Relaxed point defects in Ba3Y2O6 (I4/mmm)

Each is one defect in a periodic cell, named by the atoms that it adds and removes. Nearby atoms may have rearranged, and its site needn't be the most stable one. Unless it was free, the lattice is the bulk crystal's, which may come from another functional.

Y in place of one O atom (Ba15O29Y11, charge +4, atomic moments summing to 0.4 μB), relaxed in r2SCAN:
55
Lattice="8.748 -4.374 0 -4.374 -8.748 0 -2.187 -2.187 -10.7375" pbc="T T T"
Ba -2.154 -10.959 -10.68
Ba 6.545 -6.552 -10.704
Ba 2.222 -6.496 -10.687
Ba 2.254 -11.04 -10.508
O -2.221 -8.704 -9.165
O -0.035 -6.554 -9.068
O 4.372 -6.54 -9.074
O -4.387 -10.91 -8.955
O 2.17 -8.743 -8.976
O -2.234 -4.362 -9.041
O 2.193 -4.42 -8.898
O 2.195 -13.123 -8.795
Y -0.083 -8.799 -8.657
Y -0.033 -4.34 -8.685
O 0.003 -11.001 -8.559
O 4.339 -10.872 -8.498
Y -4.318 -8.713 -8.504
Y 4.375 -8.651 -8.471
Y -0.006 -13.214 -8.388
Ba 1.718 -6.574 -7.105
Ba 6.9 -6.556 -6.954
Ba -2.232 -10.901 -6.759
Ba 2.182 -10.857 -6.797
Ba -2.118 -6.541 -6.786
O -0.144 -8.484 -6.564
O -0.102 -4.419 -6.553
O -4.248 -9.071 -6.412
O 4.353 -8.361 -6.296
O 4.44 -4.833 -6.242
Y 4.08 -6.6 -5.102
O 2.031 -6.597 -4.43
O -1.841 -10.79 -4.21
O 2.215 -10.799 -4.09
O -2.253 -6.629 -4.119
Ba -0.021 -8.675 -3.974
Ba -4.179 -8.721 -3.856
Ba 0.146 -4.509 -3.933
Ba 4.465 -9.326 -3.696
Ba 4.529 -3.803 -3.75
O 4.485 -6.592 -2.973
Y 2.28 -6.583 -2.242
Y 6.583 -6.591 -2.238
O 0 -2.254 -2.223
Y 2.222 -2.166 -2.122
Y -2.07 -6.611 -1.99
Y 2.239 -10.882 -1.944
O 0.118 -6.541 -1.933
O 2.35 -4.417 -1.82
O 6.518 -4.434 -1.837
O 4.434 -10.989 -1.626
O 0.06 -10.881 -1.619
O -2.153 -8.771 -1.637
O -2.259 -4.333 -1.616
O 2.412 -8.667 -1.507
Ba 0.044 -4.353 -0.022

Y in place of one Ba atom (Ba14O30Y11, charge +1), relaxed in r2SCAN:
55
Lattice="8.748 -4.374 0 -4.374 -8.748 0 -2.187 -2.187 -10.7375" pbc="T T T"
Ba 2.192 -10.909 -10.72
Ba 2.167 -6.548 -10.697
O -4.623 -10.873 -9.451
O -2.287 -4.104 -9.444
O -0.007 -10.893 -9.245
O 4.394 -10.913 -9.113
O -2.208 -8.794 -9.116
O 2.067 -4.29 -8.962
O 2.179 -8.677 -8.933
O -0.14 -6.5 -8.855
Y -4.422 -8.756 -8.725
Y -0.142 -4.274 -8.69
O 2.137 -13.01 -8.602
Y -0.038 -8.764 -8.614
Y 4.391 -8.692 -8.602
Y -0.04 -13.036 -8.534
O 4.234 -6.486 -8.371
Ba 2.027 -6.497 -6.919
Ba -2.207 -10.901 -6.81
Ba 2.194 -10.931 -6.771
Ba -2.29 -6.665 -6.814
Ba 6.536 -6.469 -6.829
O -4.165 -8.862 -6.62
O -0.24 -4.104 -6.581
O -0.096 -12.596 -6.467
O 4.617 -9.05 -6.516
O 0.018 -8.871 -6.491
O 2.239 -6.414 -4.311
O 2.004 -2.367 -4.267
O 2.607 -11.171 -4.158
O -2.215 -6.877 -4.248
O 6.487 -6.17 -4.215
Ba -4.307 -8.835 -4.094
Ba 4.393 -8.775 -3.989
Ba 0.028 -4.392 -4.012
Ba 4.346 -4.388 -4.021
Ba 0.013 -8.766 -3.916
Y -2.181 -6.623 -2.156
Y 2.227 -6.581 -2.194
Y 2.226 -2.28 -2.189
Y 2.33 -11.041 -2.066
Y 6.57 -6.509 -2.121
O -2.178 -4.378 -2.117
O 0.092 -11.027 -1.982
O 2.325 -8.822 -2.013
O 0.009 -6.664 -1.891
O -2.293 -8.855 -1.715
O 4.406 -6.506 -1.692
O 2.173 -4.414 -1.654
O 0.039 -2.068 -1.706
O 4.488 -11.162 -1.282
O 6.792 -4.425 -1.18
Y -4.166 -8.947 -0.322
Ba 0.001 -8.765 -0.056
Ba -0.019 -4.38 -0.041
